Relaxed crystal structures

HfMn6GaGe5 (P6mm), relaxed in r2SCAN:
{"group": "P6mm", "cell": {"a": 5.117, "c": 8.096}, "sites": [["Hf", "1a", 0, 0, 0], ["Mn", "3c", 0.5, 0, 0.2409], ["Mn", "3c", 0.5, 0, 0.7448], ["Ga", "1a", 0, 0, 0.3407], ["Ge", "1a", 0, 0, 0.6602], ["Ge", "2b", "1/3", "2/3", 0.4907], ["Ge", "2b", "1/3", "2/3", 0.9936]]}

HfMnGe (P-62m), relaxed in r2SCAN:
{"group": "P-62m", "cell": {"a": 6.756, "c": 3.771}, "sites": [["Hf", "3g", 0.5879, 0, 0.5], ["Mn", "3f", 0.2479, 0, 0], ["Ge", "2c", "1/3", "2/3", 0], ["Ge", "1b", 0, 0, 0.5]]}

HfMnSi (P-62m), relaxed in r2SCAN:
{"group": "P-62m", "cell": {"a": 6.609, "c": 3.738}, "sites": [["Hf", "3g", 0.586, 0, 0.5], ["Mn", "3f", 0.2434, 0, 0], ["Si", "2c", "1/3", "2/3", 0], ["Si", "1b", 0, 0, 0.5]]}

HfMnRh2 (Fm-3m), relaxed in r2SCAN:
{"group": "Fm-3m", "cell": {"a": 6.301}, "sites": [["Hf", "4a", 0, 0, 0], ["Mn", "4b", 0.5, 0.5, 0.5], ["Rh", "8c", 0.25, 0.25, 0.25]]}

HfMn3Rh4 (Im-3m), relaxed in r2SCAN:
{"group": "Im-3m", "cell": {"a": 6.187}, "sites": [["Hf", "2a", 0, 0, 0], ["Mn", "6b", 0, 0.5, 0.5], ["Rh", "8c", 0.25, 0.25, 0.25]]}

HfMn3Rh3Pd (R-3m), relaxed in r2SCAN:
{"group": "R-3m", "cell": {"a": 8.772, "c": 5.431}, "sites": [["Hf", "3a", 0, 0, 0], ["Pd", "3b", 0, 0, 0.5], ["Mn", "9e", 0.5, 0, 0], ["Rh", "9d", 0.5, 0, 0.5]]}

HfMn3RuRh3 (R-3m), relaxed in r2SCAN:
{"group": "R-3m", "cell": {"a": 8.72, "c": 5.351}, "sites": [["Hf", "3a", 0, 0, 0], ["Ru", "3b", 0, 0, 0.5], ["Mn", "9e", 0.5, 0, 0], ["Rh", "9d", 0.5, 0, 0.5]]}

HfMn5Rh6 (C2/m), relaxed in r2SCAN:
{"group": "C2/m", "cell": {"a": 8.673, "b": 6.161, "c": 6.863, "beta": 108.45}, "sites": [["Hf", "2a", 0, 0, 0], ["Mn", "2b", 0, 0.5, 0], ["Mn", "4i", 0.3355, 0, 0.3345], ["Mn", "4i", 0.8322, 0, 0.3375], ["Rh", "4e", 0.25, 0.25, 0], ["Rh", "8j", 0.0836, 0.2522, 0.3355]]}

HfMn3Rh4 (Cmmm), relaxed in r2SCAN:
{"group": "Cmmm", "cell": {"a": 8.743, "b": 6.188, "c": 4.377}, "sites": [["Hf", "2a", 0, 0, 0], ["Mn", "2b", 0.5, 0, 0], ["Mn", "4h", 0.254, 0, 0.5], ["Rh", "4e", 0.25, 0.25, 0], ["Rh", "4j", 0, 0.253, 0.5]]}

HfMn3Rh4 (P4/mmm), relaxed in r2SCAN:
{"group": "P4/mmm", "cell": {"a": 4.383, "c": 6.17}, "sites": [["Hf", "1a", 0, 0, 0], ["Mn", "1c", 0.5, 0.5, 0], ["Mn", "1b", 0, 0, 0.5], ["Mn", "1d", 0.5, 0.5, 0.5], ["Rh", "4i", 0, 0.5, 0.2541]]}

HfMn2Rh3 (P-3m1), relaxed in r2SCAN:
{"group": "P-3m1", "cell": {"a": 4.401, "c": 5.394}, "sites": [["Hf", "1a", 0, 0, 0], ["Mn", "2d", "1/3", "2/3", 0.3417], ["Rh", "1b", 0, 0, 0.5], ["Rh", "2d", "1/3", "2/3", 0.8305]]}

HfMn3Rh4 (R-3m), relaxed in r2SCAN:
{"group": "R-3m", "cell": {"a": 4.38, "c": 21.383}, "sites": [["Hf", "3a", 0, 0, 0], ["Mn", "3b", 0, 0, 0.5], ["Mn", "6c", 0, 0, 0.2472], ["Rh", "6c", 0, 0, 0.1254], ["Rh", "6c", 0, 0, 0.3759]]}

HfMn3Rh3Pd (R3m), relaxed in r2SCAN:
{"group": "R3m", "cell": {"a": 4.397, "c": 21.646}, "sites": [["Hf", "3a", 0, 0, 0], ["Mn", "3a", 0, 0, 0.5029], ["Mn", "3a", 0, 0, 0.2501], ["Mn", "3a", 0, 0, 0.7534], ["Pd", "3a", 0, 0, 0.1277], ["Rh", "3a", 0, 0, 0.8764], ["Rh", "3a", 0, 0, 0.3777], ["Rh", "3a", 0, 0, 0.626]]}

HfTiMn4Rh6 (C2/m), relaxed in r2SCAN:
{"group": "C2/m", "cell": {"a": 13.094, "b": 4.358, "c": 7.559, "beta": 125.37}, "sites": [["Hf", "2a", 0, 0, 0], ["Ti", "2d", 0, 0.5, 0.5], ["Mn", "4i", 0.1706, 0, 0.8369], ["Mn", "4i", 0.6706, 0, 0.3377], ["Rh", "4i", 0.2542, 0, 0.2543], ["Rh", "4i", 0.4168, 0, 0.0897], ["Rh", "4i", 0.9182, 0, 0.5793]]}

HfTiMn4Rh6 (C2/m), relaxed in PBE:
{"group": "C2/m", "cell": {"a": 13.138, "b": 4.374, "c": 7.586, "beta": 125.4}, "sites": [["Hf", "2a", 0, 0, 0], ["Ti", "2d", 0, 0.5, 0.5], ["Mn", "4i", 0.1698, 0, 0.8362], ["Mn", "4i", 0.6698, 0, 0.3369], ["Rh", "4i", 0.2543, 0, 0.2546], ["Rh", "4i", 0.4152, 0, 0.0884], ["Rh", "4i", 0.9167, 0, 0.5776]]}
